Relaxed point defects in HfCd2O4 (Pbam)

Each is one defect in a periodic cell, named by the atoms that it adds and removes. Nearby atoms may have rearranged, and its site needn't be the most stable one. Unless it was free, the lattice is the bulk crystal's, which may come from another functional.

Hf in place of one Cd atom (Cd23Hf13O48, charge +2), loosely relaxed in r2SCAN:
84
Lattice="11.0539 0 0 5.5269 0 9.6343 5.5269 -10.1967 0" pbc="T T T"
Hf 5.557 -10.154 0.007
O 3.607 -3.224 0.01
O 9.09 -3.205 0.039
O 11.873 -1.869 0.034
O 7.335 -7.009 0.121
O 4.851 -8.122 0.157
O 12.284 -9.753 1.605
O 6.77 -9.594 1.605
Cd 8.643 -8.443 1.604
Cd 14.052 -8.423 1.604
Hf 5.846 -6.925 1.604
Cd 11.337 -6.917 1.605
O 4.156 -5.697 1.605
O 9.515 -5.583 1.605
O 6.855 -4.884 1.606
O 12.606 -4.686 1.606
Cd 10.809 -3.303 1.605
Cd 5.291 -3.245 1.605
Cd 2.516 -1.871 1.605
Cd 8.049 -1.762 1.605
O 4.249 -0.471 1.605
O 9.777 -0.356 1.606
O 15.904 -8.12 3.051
O 7.332 -7.008 3.088
Hf 16.611 -10.152 3.203
O 10.221 -8.281 3.227
O 13.036 -7.058 3.214
Hf 8.285 -5.105 3.223
Hf 13.845 -5.132 3.233
O 3.609 -3.225 3.199
O 9.091 -3.205 3.172
O 6.367 -1.925 3.215
O 11.873 -1.868 3.178
Hf 5.519 -0.018 3.223
O 12.293 -9.735 4.827
O 17.829 -9.689 4.81
Cd 8.557 -8.368 4.825
Cd 14.092 -8.384 4.813
Cd 11.331 -6.939 4.804
O 9.5 -5.632 4.786
O 15.077 -5.562 4.842
O 7.011 -4.659 4.811
O 12.559 -4.651 4.789
Cd 5.261 -3.262 4.839
Cd 10.789 -3.273 4.789
Cd 8.027 -1.8 4.823
Cd 13.551 -1.836 4.808
O 4.261 -0.481 4.832
O 9.758 -0.351 4.757
Cd 16.845 -6.898 4.89
Hf 11.051 -10.184 6.428
Hf 16.578 -10.185 6.417
O 10.214 -8.274 6.43
O 15.74 -8.274 6.415
O 12.989 -7.017 6.417
O 18.516 -7.018 6.426
Hf 8.281 -5.1 6.417
Hf 13.807 -5.099 6.429
O 9.117 -3.19 6.379
O 11.868 -1.907 6.377
O 14.643 -3.19 6.465
O 6.34 -1.907 6.468
O 12.303 -9.693 8.035
O 17.82 -9.735 8.019
Cd 14.082 -8.368 8.019
Cd 19.618 -8.384 8.03
Cd 11.319 -6.898 7.956
Cd 16.858 -6.94 8.04
O 9.551 -5.562 8.003
O 12.537 -4.659 8.035
Cd 10.788 -3.261 8.006
Cd 8.024 -1.836 8.037
Cd 13.555 -1.801 8.024
O 9.788 -0.482 8.012
O 15.027 -5.63 8.058
O 18.085 -4.654 8.057
Cd 16.316 -3.274 8.056
O 15.284 -0.351 8.087
O 15.749 -8.282 9.618
O 18.562 -7.057 9.63
Hf 8.318 -5.132 9.612
Hf 13.811 -5.107 9.622
O 11.894 -1.926 9.631
Hf 11.046 -0.019 9.62
